Relaxed surfaces of CoTiO3 (R-3)

Miller indices refer to the conventional cell with roughly a = 5.1 Å, c = 13.9 Å. A slab's termination, or an adsorbate's site, needn't be the most stable one. Unless it was free, the lattice is the bulk crystal's, which may come from another functional.

A (0001) slab with NH3 added as an adsorbate (Co12H3NO36Ti12), relaxed in r2SCAN+U with the first 18 atoms held:
64
Lattice="0 8.7994 0 -7.6205 4.3997 0 0 0 23.3118" pbc="T T F"
Co -0.007 2.93 6.649
Co -2.547 7.329 6.648
Co -5.086 11.729 6.649
O -1.863 2.979 6.995
O -4.119 4.515 6.994
O -6.737 5.697 6.989
O -1.656 5.697 6.989
O -4.403 7.38 6.995
O -6.659 8.914 6.995
O -1.579 8.914 6.995
O -4.197 10.097 6.989
O -6.942 11.779 6.997
Ti -5.088 5.865 7.83
Ti -0.007 5.864 7.83
Ti -2.547 10.264 7.83
Ti -2.549 4.399 8.297
Ti -5.088 8.8 8.298
Ti -0.007 8.799 8.298
O -0.969 1.387 9.174
O -3.265 2.871 9.177
O -5.947 4.55 9.179
O -0.866 4.546 9.177
O -3.51 5.782 9.181
O -5.798 7.27 9.177
O -0.717 7.267 9.178
O -3.407 8.953 9.18
O -6.05 10.185 9.182
Co -5.089 2.94 10.09
Co -0.006 2.936 10.11
Co -2.544 7.331 10.1
Co -2.549 1.477 10.708
Co -5.073 5.861 10.734
Co -7.616 10.255 10.716
O -1.576 3.008 11.638
O -6.911 5.917 11.617
O -1.816 5.915 11.646
O -4.093 7.422 11.622
O -6.758 8.644 11.647
O -1.682 8.645 11.599
O -6.64 11.818 11.641
O -4.234 4.241 11.666
O -4.362 10.325 11.665
Ti -0.042 8.796 12.446
Ti -2.532 4.394 12.545
Ti -5.089 8.726 12.564
Ti -5.017 11.651 12.934
Ti -7.593 7.298 12.996
Ti -2.55 7.297 12.998
O -0.679 1.374 13.793
O -3.422 3.067 13.835
O -0.966 4.238 13.837
O -3.227 5.811 13.799
O -5.931 7.46 13.782
O -0.863 7.495 13.805
O -3.494 8.676 13.827
O -5.778 10.231 13.835
O -6.037 4.317 13.895
Co -0.021 5.834 14.158
Co -2.517 10.245 14.22
H -6.497 4.189 14.739
Co -4.966 5.952 14.701
N -5.486 5.618 16.472
H -5.15 4.794 16.955
H -5.505 6.358 17.161
